Relaxed structures from a DFT study of the aqueous cleavage of the Si-O bond of SiF3-OAs(OH)2 (a cluster model of arsenic-doped oxide) by water; 3 further explicit waters

They can include metastable forms and fragments. Learned potentials proposed many of the starting structures.

The reactants' complex (1 As, 3 F, 10 H, 7 O and 1 Si atoms, singlet), relaxed in B3LYP-D4 in a continuum of water:
22
pbc="F F F"
O -0.616 -1.345 1.401
As -1.346 0.177 2.013
O -2.696 0.434 0.884
O -0.1 1.292 1.153
Si -0.012 2.412 0.048
F 1.405 3.134 0.072
F -0.227 1.905 -1.443
F -1.084 3.575 0.247
O 2.295 -0.019 -0.727
O 2.191 -1.104 1.804
O 0.037 -1.409 -1.242
O -2.438 -0.363 -1.658
H -0.472 -1.374 0.415
H -2.575 0.099 -0.054
H 2.376 -0.358 0.198
H 3.103 -0.309 -1.176
H 1.215 -1.222 1.793
H 2.356 -0.47 2.518
H 0.268 -2.29 -1.572
H 0.892 -0.905 -1.174
H -1.535 -0.763 -1.639
H -3.036 -1.098 -1.863

The products' complex (1 As, 3 F, 10 H, 7 O and 1 Si atoms, singlet), relaxed in B3LYP-D4 in a continuum of water:
22
pbc="F F F"
O -1.406 1.196 -1.275
As -2.671 0.868 0.056
O -2.828 -0.886 -0.245
O -1.477 0.821 1.413
Si 1.045 -2.041 -0.03
F 1.675 -3.062 1.082
F 1.681 -3.004 -1.28
F 0.432 -1.071 1.233
O 1.031 1.665 -0.667
O 0.47 2.727 1.591
O -0.52 -2.288 -0.557
O 1.981 -0.73 -0.517
H -1.775 1.812 -1.931
H -1.957 -1.36 -0.327
H 1.452 0.743 -0.56
H 0.058 1.495 -0.953
H 1.044 2.525 2.346
H -0.316 2.134 1.689
H 0.951 2.104 0.258
H -0.596 -2.838 -1.351
H 2.544 -0.903 -1.288
H -0.819 0.093 1.314

An intermediate (1 As, 3 F, 10 H, 7 O and 1 Si atoms, singlet), relaxed in B3LYP-D4 in a continuum of water:
22
pbc="F F F"
O -0.146 0.102 2.446
As -1.496 0.993 1.576
O -0.399 2.356 1.025
O -1.305 0.24 -0.036
Si -1.511 -1.336 -0.524
F -0.877 -0.932 -2.069
F -2.914 -1.752 -1.265
F -2.205 -1.798 0.974
O 1.687 1.504 -0.299
O -0.27 -2.443 -0.348
O 0.707 1.162 -2.629
O 1.829 -0.795 0.793
H 0.919 1.903 0.229
H -0.291 3.021 1.728
H 1.189 -0.566 1.511
H 1.809 0.55 0.092
H 0.121 0.381 -2.497
H -0.347 -2.985 0.451
H -0.519 -0.444 3.159
H 1.338 1.385 -1.263
H 1.33 -1.439 0.249
H 1.353 0.895 -3.302

An intermediate (1 As, 3 F, 10 H, 7 O and 1 Si atoms, singlet), relaxed in B3LYP-D4 in a continuum of water:
22
pbc="F F F"
O 1.044 0.734 -2.223
As 0.81 2.215 -1.15
O 2.079 1.906 0.072
O -0.498 1.363 -0.244
Si -2.042 0.906 -0.521
F -2.431 0.046 -1.845
F -3.116 1.078 0.684
F -2.544 2.322 -1.249
O -1.664 -0.771 0.256
O 0.562 -1.598 -0.937
O -0.607 -0.505 2.623
O 1.791 -0.559 1.286
H 1.677 0.925 -2.936
H 2.001 1.016 0.506
H -1.344 -0.702 1.217
H -0.903 -1.214 -0.224
H 0.694 -2.416 -1.44
H 0.806 -0.846 -1.535
H 0.328 -0.55 2.305
H -0.716 -1.26 3.222
H 2.595 -0.992 1.61
H 1.478 -1.099 0.522

An intermediate (1 As, 3 F, 10 H, 7 O and 1 Si atoms, singlet), relaxed in B3LYP-D4 in a continuum of water:
22
pbc="F F F"
O -1.693 0.129 1.549
As -1.786 1.437 0.298
O -0.494 2.423 0.971
O -0.622 0.51 -0.988
Si -0.899 -1.027 -1.716
F 0.675 -0.987 -2.295
F -1.472 -1.094 -3.245
F -2.493 -0.921 -1.138
O 1.651 1.571 -1.2
O -0.583 -2.419 -0.871
O 1.805 1.056 1.437
O 0.636 -1.376 1.675
H 0.326 0.953 -1.111
H 0.329 1.927 1.242
H -1.339 -2.771 -0.377
H 2.213 1.01 -1.756
H 1.96 1.425 -0.272
H -0.226 -0.905 1.73
H -2.486 -0.433 1.509
H 1.52 0.112 1.554
H 0.557 -1.88 0.844
H 2.421 1.259 2.157
